Relaxed structures: P63/mmc VP(10-10) on Fm-3m Cu(110)

4 cells of VP(10-10) on 9 of Cu(110), with [0001] along [1-11]; the film is strained by +4.5% and −0.2% in the plane and −1.0% along its normal. The learned potential PET-MAD placed the film on the substrate, for up to three pairs of terminations. DFT then relaxed up to 6 Å on each side of the interface, with the rest of the substrate held and the rest of the film rigid, and the same atoms of each slab alone.

The interface (90 Cu, 40 P and 40 V atoms), relaxed in r2SCAN+rVV10:
170
Lattice="-5.0479 3.5694 0 -7.5718 -10.7081 0 0 0 38.4" pbc="T T F"
Cu -8.83 -8.925 6.763
Cu -11.354 -5.356 6.763
Cu -8.83 -5.356 6.763
Cu -6.306 -5.356 6.763
Cu -8.83 -1.787 6.763
Cu -6.306 -1.787 6.763
Cu -3.782 -1.787 6.763
Cu -6.306 1.783 6.763
Cu -3.782 1.783 6.763
Cu -10.092 -7.141 7.898
Cu -7.568 -7.141 7.898
Cu -10.092 -3.571 7.898
Cu -7.568 -3.571 7.898
Cu -5.044 -3.571 7.898
Cu -7.568 -0.002 7.898
Cu -5.044 -0.002 7.898
Cu -2.52 -0.002 7.898
Cu -5.044 3.568 7.898
Cu -8.829 -8.923 9.195
Cu -11.353 -5.354 9.195
Cu -8.829 -5.354 9.195
Cu -6.305 -5.354 9.195
Cu -8.829 -1.785 9.195
Cu -6.305 -1.785 9.195
Cu -3.781 -1.784 9.195
Cu -6.305 1.785 9.195
Cu -3.781 1.785 9.195
Cu -10.094 -7.139 10.43
Cu -7.57 -7.139 10.43
Cu -10.094 -3.57 10.43
Cu -7.57 -3.57 10.43
Cu -5.046 -3.57 10.43
Cu -7.57 0 10.43
Cu -5.046 0 10.43
Cu -2.523 0 10.43
Cu -5.046 3.569 10.43
Cu -8.834 -8.924 11.668
Cu -6.31 -8.923 11.668
Cu -8.834 -5.354 11.668
Cu -6.31 -5.354 11.668
Cu -3.786 -5.354 11.668
Cu -6.31 -1.785 11.668
Cu -3.786 -1.785 11.668
Cu -1.262 -1.785 11.668
Cu -3.786 1.785 11.668
Cu -7.56 -7.154 12.936
Cu -12.608 -7.14 12.922
Cu -10.076 -7.148 12.927
Cu -7.576 -3.577 12.94
Cu -5.063 -3.579 12.923
Cu -2.545 -3.563 12.938
Cu -5.059 0.017 12.911
Cu -2.53 0.008 12.905
Cu -10.09 -3.58 12.971
Cu -3.814 -1.762 14.148
Cu -8.8 -8.967 14.18
Cu -11.318 -5.392 14.21
Cu -8.825 -5.38 14.223
Cu -6.317 -5.378 14.217
Cu -3.806 -5.351 14.213
Cu -6.339 -1.755 14.154
Cu -1.287 -1.76 14.163
Cu -3.781 1.795 14.163
Cu -10.017 -7.231 15.419
Cu -7.539 -7.215 15.423
Cu -7.61 -3.572 15.425
Cu -5.103 -3.532 15.383
Cu -2.553 0.027 15.38
Cu -5.081 0.067 15.381
Cu -5.014 3.52 15.426
Cu -2.561 -3.492 15.462
Cu -10.1 -3.615 15.553
Cu -6.43 -1.696 16.613
Cu -3.854 -1.739 16.615
Cu -3.834 -5.241 16.741
Cu -1.285 -1.679 16.721
Cu -8.731 -9.14 16.779
Cu -11.278 -5.602 16.772
Cu -8.765 -5.412 16.787
Cu -6.274 -5.333 16.751
Cu -3.831 1.82 16.755
Cu -9.91 -7.303 17.85
Cu -7.291 -7.338 17.771
Cu -7.633 -3.42 17.83
Cu -5.083 -3.386 17.811
Cu -2.691 -0.071 17.823
Cu -5.303 0.06 17.806
Cu -9.99 -3.611 18.029
Cu -2.63 -3.454 18.105
Cu -5.02 3.436 18.352
P -4.254 -1.373 19.127
P -2.558 1.575 19.28
P -8.381 -6.427 19.381
P -6.346 -3.928 19.532
V -6.606 -1.657 20.046
V -4.707 1.032 20.133
V -7.959 -8.689 20.152
V -6.102 -6.128 20.187
V -2.234 -0.758 20.23
V -10.473 -6.975 20.306
V -8.557 -4.291 20.264
V -4.154 -3.44 20.291
P -8.871 -2.076 20.938
P -6.949 0.567 20.903
P -5.1 3.282 20.898
P -10.787 -4.75 20.973
P -5.418 -2.502 21.943
P -3.51 0.15 21.921
P -9.189 -7.897 21.973
P -7.305 -5.21 21.99
V -6.981 -7.44 22.806
V -9.527 -5.643 22.813
V -5.077 -4.758 22.802
V -7.624 -2.967 22.803
V -3.179 -2.092 22.767
V -5.72 -0.29 22.765
V -1.298 0.582 22.781
V -3.845 2.378 22.779
P -11.728 -6.105 23.66
P -9.826 -3.413 23.666
P -7.917 -0.741 23.654
P -6.036 1.929 23.651
P -8.246 -6.545 24.595
P -6.353 -3.868 24.595
P -4.46 -1.19 24.595
P -2.567 1.486 24.595
V -7.93 -8.776 25.466
V -10.455 -6.99 25.466
V -6.037 -6.099 25.466
V -8.562 -4.312 25.466
V -4.144 -3.422 25.466
V -6.669 -1.635 25.466
V -2.251 -0.745 25.466
V -4.776 1.042 25.466
P -10.771 -4.76 26.338
P -8.878 -2.083 26.338
P -6.985 0.594 26.338
P -5.092 3.271 26.338
P -9.192 -7.883 27.273
P -7.299 -5.206 27.273
P -5.406 -2.529 27.273
P -3.513 0.148 27.273
V -7.004 -7.422 28.139
V -9.487 -5.667 28.141
V -5.111 -4.745 28.139
V -7.594 -2.99 28.141
V -3.219 -2.068 28.139
V -5.701 -0.313 28.141
V -1.325 0.609 28.139
V -3.808 2.364 28.141
P -11.715 -6.099 28.936
P -9.822 -3.422 28.936
P -7.929 -0.745 28.936
P -6.036 1.932 28.936
P -8.245 -6.544 30.074
P -6.352 -3.867 30.074
P -4.459 -1.19 30.074
P -2.566 1.488 30.074
V -7.841 -8.839 30.704
V -10.541 -6.928 30.705
V -5.948 -6.162 30.704
V -8.648 -4.251 30.705
V -4.055 -3.485 30.704
V -6.755 -1.574 30.705
V -2.162 -0.808 30.704
V -4.862 1.103 30.705
P -10.769 -4.759 31.721
P -8.876 -2.082 31.721
P -6.983 0.595 31.721
P -5.09 3.272 31.721

The strained slab of P63/mmc VP(10-10) alone (40 P and 40 V atoms), relaxed in r2SCAN+rVV10:
80
Lattice="-5.0479 3.5694 0 -7.5718 -10.7081 0 0 0 25.6" pbc="T T F"
P -8.253 -6.566 6.59
P -6.36 -3.889 6.59
P -4.467 -1.212 6.59
P -2.574 1.465 6.59
V -8.005 -8.749 7.553
V -10.393 -7.06 7.553
V -6.112 -6.072 7.553
V -8.5 -4.383 7.553
V -4.219 -3.395 7.553
V -6.607 -1.706 7.553
V -2.326 -0.718 7.553
V -4.714 0.971 7.553
P -10.776 -4.782 8.235
P -8.883 -2.105 8.235
P -6.99 0.572 8.235
P -5.098 3.25 8.235
P -9.199 -7.905 9.301
P -7.306 -5.228 9.301
P -5.413 -2.551 9.301
P -3.52 0.126 9.301
V -6.972 -7.472 10.129
V -9.533 -5.661 10.129
V -5.079 -4.794 10.129
V -7.64 -2.984 10.129
V -3.186 -2.117 10.129
V -5.747 -0.307 10.129
V -1.293 0.56 10.129
V -3.854 2.37 10.129
P -11.723 -6.12 10.99
P -9.83 -3.443 10.99
P -7.937 -0.766 10.99
P -6.044 1.911 10.99
P -8.253 -6.567 11.929
P -6.36 -3.889 11.929
P -4.467 -1.212 11.929
P -2.574 1.465 11.929
V -7.936 -8.798 12.8
V -10.461 -7.011 12.8
V -6.043 -6.121 12.8
V -8.568 -4.334 12.8
V -4.151 -3.444 12.8
V -6.675 -1.657 12.8
V -2.257 -0.767 12.8
V -4.782 1.02 12.8
P -10.777 -4.782 13.672
P -8.884 -2.105 13.672
P -6.991 0.572 13.672
P -5.098 3.249 13.672
P -9.198 -7.905 14.607
P -7.305 -5.228 14.607
P -5.412 -2.551 14.607
P -3.519 0.126 14.607
V -7.011 -7.444 15.473
V -9.493 -5.689 15.475
V -5.118 -4.767 15.473
V -7.6 -3.012 15.475
V -3.225 -2.09 15.473
V -5.707 -0.335 15.475
V -1.332 0.587 15.473
V -3.814 2.342 15.475
P -11.721 -6.121 16.27
P -9.828 -3.444 16.27
P -7.935 -0.767 16.27
P -6.042 1.91 16.27
P -8.251 -6.565 17.408
P -6.358 -3.888 17.408
P -4.465 -1.211 17.408
P -2.572 1.466 17.408
V -7.847 -8.861 18.038
V -10.547 -6.95 18.039
V -5.954 -6.184 18.038
V -8.654 -4.273 18.039
V -4.061 -3.507 18.038
V -6.761 -1.596 18.039
V -2.168 -0.83 18.038
V -4.868 1.081 18.039
P -10.775 -4.781 19.055
P -8.882 -2.104 19.055
P -6.989 0.573 19.055
P -5.096 3.25 19.055
